Relaxed crystal structures

Mg16GaAl12 (I-43m), relaxed in r2SCAN:
{"group": "I-43m", "cell": {"a": 10.456}, "sites": [["Mg", "8c", 0.1664, 0.1664, 0.1664], ["Mg", "24g", 0.1431, 0.1431, 0.4565], ["Ga", "2a", 0, 0, 0], ["Al", "24g", 0.0912, 0.0912, 0.7233]]}

Ca3Ga3Al (C2/m), relaxed in r2SCAN:
{"group": "C2/m", "cell": {"a": 11.102, "b": 4.445, "c": 14.686, "beta": 110.79}, "sites": [["Ca", "4i", 0.0261, 0, 0.3797], ["Ca", "4i", 0.1065, 0, 0.9228], ["Ca", "4i", 0.2437, 0, 0.2262], ["Ga", "4i", 0.372, 0, 0.4593], ["Ga", "4i", 0.3981, 0, 0.9241], ["Ga", "4i", 0.4574, 0, 0.7683], ["Al", "4i", 0.2599, 0, 0.599]]}

Ca3Ga3Al (Imm2), relaxed in r2SCAN:
{"group": "Imm2", "cell": {"a": 4.124, "b": 4.347, "c": 19.198}, "sites": [["Ca", "2a", 0, 0, 0], ["Ca", "2b", 0, 0.5, 0.1842], ["Ca", "2b", 0, 0.5, 0.8072], ["Al", "2a", 0, 0, 0.4314], ["Ga", "2a", 0, 0, 0.563], ["Ga", "2b", 0, 0.5, 0.359], ["Ga", "2b", 0, 0.5, 0.6359]]}

CaMg2Ga4 (C2/c), relaxed in r2SCAN:
{"group": "C2/c", "cell": {"a": 16.402, "b": 5.98, "c": 6.04, "beta": 101.01}, "sites": [["Ca", "4e", 0, 0.2441, 0.25], ["Mg", "8f", 0.1944, 0.483, 0.5881], ["Ga", "8f", 0.0769, 0.264, 0.7894], ["Ga", "8f", 0.1586, 0.0066, 0.0863]]}

CaMg2Ga4 (I4/mmm), relaxed in r2SCAN:
{"group": "I4/mmm", "cell": {"a": 7.009, "c": 5.692}, "sites": [["Ca", "2a", 0, 0, 0], ["Mg", "4d", 0, 0.5, 0.25], ["Ga", "8h", 0.3073, 0.3073, 0]]}

MgNi6Ga6 (Immm), relaxed in r2SCAN:
{"group": "Immm", "cell": {"a": 4.944, "b": 8.029, "c": 8.542}, "sites": [["Mg", "2a", 0, 0, 0], ["Ni", "4h", 0, 0.2583, 0.5], ["Ni", "8k", 0.25, 0.25, 0.25], ["Ga", "4g", 0, 0.3339, 0], ["Ga", "4i", 0, 0, 0.3411], ["Ga", "4j", 0.5, 0, 0.1772]]}

MgNi6Ga6 (P6/mmm), relaxed in r2SCAN:
{"group": "P6/mmm", "cell": {"a": 4.949, "c": 8.012}, "sites": [["Mg", "1b", 0, 0, 0.5], ["Ni", "6i", 0.5, 0, 0.2527], ["Ga", "2c", "1/3", "2/3", 0], ["Ga", "2d", "1/3", "2/3", 0.5], ["Ga", "2e", 0, 0, 0.1641]]}

Ba2Mg16Ga (R3m), relaxed in r2SCAN:
{"group": "R3m", "cell": {"a": 10.536, "c": 15.448}, "sites": [["Ba", "3a", 0, 0, 0], ["Ba", "3a", 0, 0, 0.3315], ["Mg", "3a", 0, 0, 0.5825], ["Mg", "9b", 0.1675, 0.8325, 0.1551], ["Mg", "9b", 0.1652, 0.8348, 0.8447], ["Mg", "9b", 0.1686, 0.8314, 0.5001], ["Mg", "18c", 0.0001, 0.2918, 0.6668], ["Ga", "3a", 0, 0, 0.77]]}

Ba2Mg16Ga (C2/m), relaxed in r2SCAN:
{"group": "C2/m", "cell": {"a": 11.925, "b": 10.51, "c": 7.943, "beta": 99.2}, "sites": [["Ba", "4i", 0.3365, 0, 0.6597], ["Mg", "4i", 0.096, 0, 0.8995], ["Mg", "4g", 0, 0.2915, 0], ["Mg", "8j", 0.1415, 0.1444, 0.2949], ["Mg", "4e", 0.25, 0.25, 0], ["Mg", "4i", 0.6541, 0, 0.846], ["Mg", "8j", 0.404, 0.2548, 0.3481], ["Ga", "2c", 0, 0, 0.5]]}

Mg (P-6m2), no spin, relaxed in r2SCAN:
{"group": "P-6m2", "cell": {"a": 9.518, "c": 10.283}, "sites": [["Mg", "1c", "1/3", "2/3", 0], ["Mg", "1e", "2/3", "1/3", 0], ["Mg", "6l", 0.3318, 0.0004, 0], ["Mg", "1b", 0, 0, 0.5], ["Mg", "1d", "1/3", "2/3", 0.5], ["Mg", "1f", "2/3", "1/3", 0.5], ["Mg", "6m", 0.333, -0.0008, 0.5], ["Mg", "6n", 0.1098, 0.8902, 0.2477], ["Mg", "6n", 0.4445, 0.5555, 0.2497], ["Mg", "6n", 0.778, 0.222, 0.2498]]}
